Relaxed structures from a DFT study of these cases:
- bulk wurtzite Al0.67Sc0.33N; ordered alloy with zigzag chains of the rarer cation, stress-free
- bulk hcp Hf; stress-free
- a shorted capacitor of wurtzite Al0.67Sc0.33N (0001) between Hf(0001) electrodes; 8 cation planes thick, ordered alloy with zigzag chains of the rarer cation, hcp Hf strained to fit the film, single domain

They can include metastable forms, forms that only their symmetry keeps from distorting, and reference structures, such as a clean host or a free molecule. Many lattices were held, and may come from another functional. Learned potentials proposed many of the starting structures, and made any amorphous part.

An electrode's bulk crystal (Hf), relaxed in r2SCAN+rVV10 with the lattice free:
{"group": "P6_3/mmc", "cell": {"a": 3.184, "c": 5.018}, "sites": [["Hf", "2c", "1/3", "2/3", 0.25]]}

A periodic stack of film and electrode (16 Al, 12 Hf, 24 N and 8 Sc atoms), relaxed in r2SCAN+rVV10 with its third lattice vector free:
60
Lattice="5.6364 0 0 -2.8182 4.9051 0 2.8061 -1.5959 29.6504" pbc="T T T"
N 2.932 1.806 1.728
N 0.114 3.095 1.727
N 5.522 -0.002 2.142
Sc 2.001 -0.002 2.353
Al 4.693 1.697 2.417
Al 1.874 3.203 2.418
N 4.585 1.81 4.285
N 1.766 3.091 4.286
N 2.044 -0.002 4.492
Sc 5.566 -0.002 4.75
Al 2.824 1.681 4.926
Al 0.005 3.22 4.926
N 2.896 1.78 6.792
N 0.078 3.122 6.793
N 5.482 -0.001 6.936
Sc 1.925 -0.001 7.309
Al 4.678 1.671 7.388
Al 1.861 3.231 7.388
N 4.602 1.776 9.263
N 1.785 3.125 9.262
N 2.014 -0.001 9.48
Sc 5.553 -0.002 9.805
Al 2.828 1.69 9.881
Al 0.01 3.211 9.875
N 0.094 3.1 11.75
N 2.91 1.801 11.76
N 5.476 -0.003 11.946
Sc 1.95 -0.006 12.219
Al 4.683 1.675 12.378
Al 1.856 3.23 12.383
N 2.074 0 14.326
N 4.612 1.774 14.266
N 1.778 3.139 14.277
Sc 5.653 0.002 14.794
Al 2.808 1.675 14.797
Al -0.017 3.237 14.88
N -0.114 3.152 16.783
N 5.668 -0.014 16.916
Sc 3.59 0.08 17.293
Al 3.707 3.235 17.448
Al 0.841 1.655 17.486
Hf 5.585 -0.055 19.682
Hf 2.723 1.683 19.772
Hf -0.039 3.242 19.778
N 1.811 3.31 20.999
Hf 3.718 -0.021 22.26
Hf 0.894 1.697 22.268
Hf 3.649 3.296 22.255
Hf 5.579 -0.04 24.801
Hf 2.765 1.726 24.81
Hf -0.068 3.297 24.781
N 1.752 3.3 26.049
Hf 3.655 0.029 27.252
Hf 0.834 1.666 27.251
Hf 3.568 3.303 27.371
N 7.39 0.028 28.745
N 4.578 1.673 28.742
Al 5.534 0.122 29.495
Al 2.727 1.573 29.494
Sc -0.001 3.304 29.629
